Relaxed surfaces of Si24V24As22TeSb (P4mm)

Miller indices refer to the conventional cell with roughly a = 6.8 Å, c = 22.5 Å. A slab's termination, or an adsorbate's site, needn't be the most stable one. Unless it was free, the lattice is the bulk crystal's, which may come from another functional.

A (001) slab with H added as an adsorbate (As22HSbSi24TeV24), relaxed in r2SCAN with the first 40 atoms held:
73
Lattice="6.8064 0 0 0 6.8064 0 0 0 35.2271" pbc="T T F"
As 1.702 1.702 6.035
As 5.105 1.702 6.035
As 1.702 5.105 6.035
As 5.105 5.105 6.035
V 0 0 7.007
V 3.403 0 7.007
V 0 3.403 7.007
V 3.403 3.403 7.008
Si 1.701 0 8.862
Si 5.105 0 8.862
Si 0 1.701 8.862
Si 3.403 1.701 8.863
Si 1.701 3.403 8.863
Si 5.105 3.403 8.863
Si 0 5.105 8.862
Si 3.403 5.105 8.863
V 1.7 1.7 10.746
V 5.106 1.7 10.746
V 1.7 5.106 10.746
V 5.106 5.106 10.746
As 0 0 11.728
As 3.403 0 11.73
As 0 3.403 11.73
As 3.403 3.403 11.728
As 1.702 1.702 13.429
As 5.105 1.702 13.429
As 1.702 5.105 13.429
As 5.105 5.105 13.429
V 0 0 14.41
V 3.403 0 14.41
V 0 3.403 14.41
V 3.403 3.403 14.41
Si 1.702 0 16.291
Si 5.105 0 16.291
Si 0 1.702 16.291
Si 3.403 1.702 16.291
Si 1.702 3.403 16.291
Si 5.105 3.403 16.291
Si 0 5.105 16.291
Si 3.403 5.105 16.291
V 1.702 1.701 18.171
V 5.104 1.701 18.171
V 1.702 5.105 18.171
V 5.104 5.105 18.171
As 0 0 19.155
As 3.403 0 19.157
As 0 3.403 19.155
As 3.403 3.403 19.158
As 1.702 1.703 20.859
As 5.105 1.703 20.859
As 1.702 5.103 20.859
As 5.105 5.103 20.859
V 0 0 21.832
V 3.403 0 21.832
V 0 3.403 21.841
V 3.403 3.403 21.838
Si 1.701 0 23.718
Si 5.105 0 23.718
Si 0 1.7 23.72
Si 3.403 1.705 23.728
Si 1.702 3.403 23.73
Si 5.104 3.403 23.73
Si 0 5.107 23.72
Si 3.403 5.102 23.728
V 1.689 1.703 25.578
V 5.118 1.703 25.578
V 1.689 5.103 25.578
V 5.118 5.103 25.578
As 0 3.403 26.489
As 3.403 0 26.555
Te 0 0 27.004
Sb 3.403 3.403 26.962
H 3.403 0 28.071

A (001) slab with H added as an adsorbate (As22HSbSi24TeV24), relaxed in r2SCAN with the first 32 atoms held:
73
Lattice="6.8064 0 0 0 6.8064 0 0 0 35.2271" pbc="T T F"
Te 0 0 5.771
Sb 3.403 3.403 5.807
As 3.403 0 6.275
As 0 3.403 6.275
V 1.695 1.695 7.154
V 5.111 1.695 7.154
V 1.695 5.111 7.154
V 5.111 5.111 7.154
Si 1.702 0 9.015
Si 5.105 0 9.015
Si 0 1.702 9.015
Si 3.403 1.702 9.001
Si 1.702 3.403 9.001
Si 5.104 3.403 9.001
Si 0 5.105 9.015
Si 3.403 5.104 9.001
V 0 0 10.891
V 3.403 0 10.891
V 0 3.403 10.891
V 3.403 3.403 10.884
As 1.702 1.702 11.872
As 5.104 1.702 11.872
As 1.702 5.104 11.872
As 5.104 5.104 11.872
As 0 0 13.577
As 3.403 0 13.578
As 0 3.403 13.578
As 3.403 3.403 13.575
V 1.702 1.702 14.556
V 5.105 1.702 14.556
V 1.702 5.105 14.556
V 5.105 5.105 14.556
Si 1.701 0 16.437
Si 5.105 0 16.438
Si 0 1.701 16.437
Si 3.403 1.702 16.438
Si 1.702 3.403 16.438
Si 5.105 3.403 16.437
Si 0 5.105 16.438
Si 3.403 5.105 16.437
V 0 0 18.319
V 3.404 3.404 18.318
V 6.805 3.403 18.318
V 3.403 6.805 18.318
As 1.702 1.702 19.303
As 5.104 1.701 19.304
As 1.701 5.104 19.304
As 5.105 5.105 19.304
As 0 0 21.005
As 3.404 3.404 21.005
As 6.804 3.403 21.005
As 3.403 6.804 21.005
V 1.702 1.702 21.976
V 5.103 1.7 21.985
V 1.7 5.103 21.985
V 5.105 5.105 21.989
Si 5.104 0.001 23.869
Si 3.405 1.701 23.859
Si 6.804 1.701 23.857
Si 1.701 3.405 23.859
Si 5.104 3.401 23.867
Si 0.001 5.104 23.869
Si 3.401 5.104 23.867
Si 1.701 6.804 23.857
V 3.414 3.414 25.735
V 6.795 3.412 25.735
V 3.412 6.795 25.735
V 6.797 6.797 25.735
As 1.702 1.702 26.691
As 5.104 1.701 26.724
As 1.701 5.104 26.724
As 5.105 5.105 26.699
H 1.702 1.702 28.206

A (001) slab with OH added as an adsorbate (As22HOSbSi24TeV24), relaxed in r2SCAN with the first 40 atoms held:
74
Lattice="6.8064 0 0 0 6.8064 0 0 0 35.2271" pbc="T T F"
As 1.702 1.702 6.035
As 5.105 1.702 6.035
As 1.702 5.105 6.035
As 5.105 5.105 6.035
V 0 0 7.007
V 3.403 0 7.007
V 0 3.403 7.007
V 3.403 3.403 7.008
Si 1.701 0 8.862
Si 5.105 0 8.862
Si 0 1.701 8.862
Si 3.403 1.701 8.863
Si 1.701 3.403 8.863
Si 5.105 3.403 8.863
Si 0 5.105 8.862
Si 3.403 5.105 8.863
V 1.7 1.7 10.746
V 5.106 1.7 10.746
V 1.7 5.106 10.746
V 5.106 5.106 10.746
As 0 0 11.728
As 3.403 0 11.73
As 0 3.403 11.73
As 3.403 3.403 11.728
As 1.702 1.702 13.429
As 5.105 1.702 13.429
As 1.702 5.105 13.429
As 5.105 5.105 13.429
V 0 0 14.41
V 3.403 0 14.41
V 0 3.403 14.41
V 3.403 3.403 14.41
Si 1.702 0 16.291
Si 5.105 0 16.291
Si 0 1.702 16.291
Si 3.403 1.702 16.291
Si 1.702 3.403 16.291
Si 5.105 3.403 16.291
Si 0 5.105 16.291
Si 3.403 5.105 16.291
V 1.702 1.702 18.171
V 5.104 1.702 18.171
V 1.702 5.105 18.171
V 5.105 5.105 18.171
As 0 0 19.154
As 3.403 0 19.155
As 0 3.403 19.157
As 3.403 3.404 19.158
As 1.704 1.703 20.859
As 5.104 1.703 20.859
As 1.703 5.106 20.859
As 5.104 5.106 20.859
V 0 0.001 21.832
V 3.404 0.001 21.843
V 0 3.404 21.832
V 3.404 3.404 21.838
Si 1.699 0.001 23.721
Si 5.107 0.001 23.721
Si 0 1.703 23.714
Si 3.404 1.703 23.731
Si 1.704 3.404 23.727
Si 5.103 3.405 23.726
Si 0 5.105 23.714
Si 3.404 5.105 23.73
V 1.704 1.687 25.576
V 5.104 1.692 25.577
V 1.703 5.12 25.575
V 5.103 5.119 25.576
As 3.405 0.001 26.512
As 0.003 3.405 26.496
Te 0.002 0.002 27.005
Sb 3.408 3.405 26.963
O 6.712 3.394 28.309
H 0.801 3.428 28.67

A (001) slab with OH added as an adsorbate (As22HOSbSi24TeV24), relaxed in r2SCAN with the first 32 atoms held:
74
Lattice="6.8064 0 0 0 6.8064 0 0 0 35.2271" pbc="T T F"
Te 0 0 5.771
Sb 3.403 3.403 5.807
As 3.403 0 6.275
As 0 3.403 6.275
V 1.695 1.695 7.154
V 5.111 1.695 7.154
V 1.695 5.111 7.154
V 5.111 5.111 7.154
Si 1.702 0 9.015
Si 5.105 0 9.015
Si 0 1.702 9.015
Si 3.403 1.702 9.001
Si 1.702 3.403 9.001
Si 5.104 3.403 9.001
Si 0 5.105 9.015
Si 3.403 5.104 9.001
V 0 0 10.891
V 3.403 0 10.891
V 0 3.403 10.891
V 3.403 3.403 10.884
As 1.702 1.702 11.872
As 5.104 1.702 11.872
As 1.702 5.104 11.872
As 5.104 5.104 11.872
As 0 0 13.577
As 3.403 0 13.578
As 0 3.403 13.578
As 3.403 3.403 13.575
V 1.702 1.702 14.556
V 5.105 1.702 14.556
V 1.702 5.105 14.556
V 5.105 5.105 14.556
Si 1.702 0 16.437
Si 5.105 0 16.437
Si 0.001 1.702 16.437
Si 3.404 1.702 16.437
Si 1.702 3.403 16.437
Si 5.105 3.403 16.437
Si 0.001 5.105 16.437
Si 3.404 5.105 16.437
V 0.001 0 18.318
V 3.405 0 18.318
V 0.001 3.404 18.318
V 3.405 3.404 18.318
As 1.703 1.702 19.303
As 5.106 1.702 19.304
As 1.703 5.105 19.304
As 5.106 5.105 19.303
As 0.002 0 21.006
As 3.406 -0.001 21.007
As 0.002 3.404 21.006
As 3.406 3.404 21.007
V 1.704 1.702 21.977
V 5.108 1.702 21.985
V 1.703 5.105 21.987
V 5.108 5.105 21.992
Si 1.705 0 23.86
Si 5.108 0.003 23.869
Si 0.001 1.702 23.86
Si 3.409 1.702 23.859
Si 1.705 3.404 23.861
Si 5.108 3.401 23.869
Si 0.005 5.105 23.872
Si 3.404 5.105 23.869
V 3.419 3.414 25.732
V 6.798 3.413 25.737
V 3.42 6.796 25.732
V 6.798 6.798 25.737
As 1.71 1.702 26.634
As 1.705 5.105 26.734
As 5.108 5.105 26.715
As 5.104 1.702 26.757
O 1.649 1.702 28.438
H 2.55 1.711 28.787
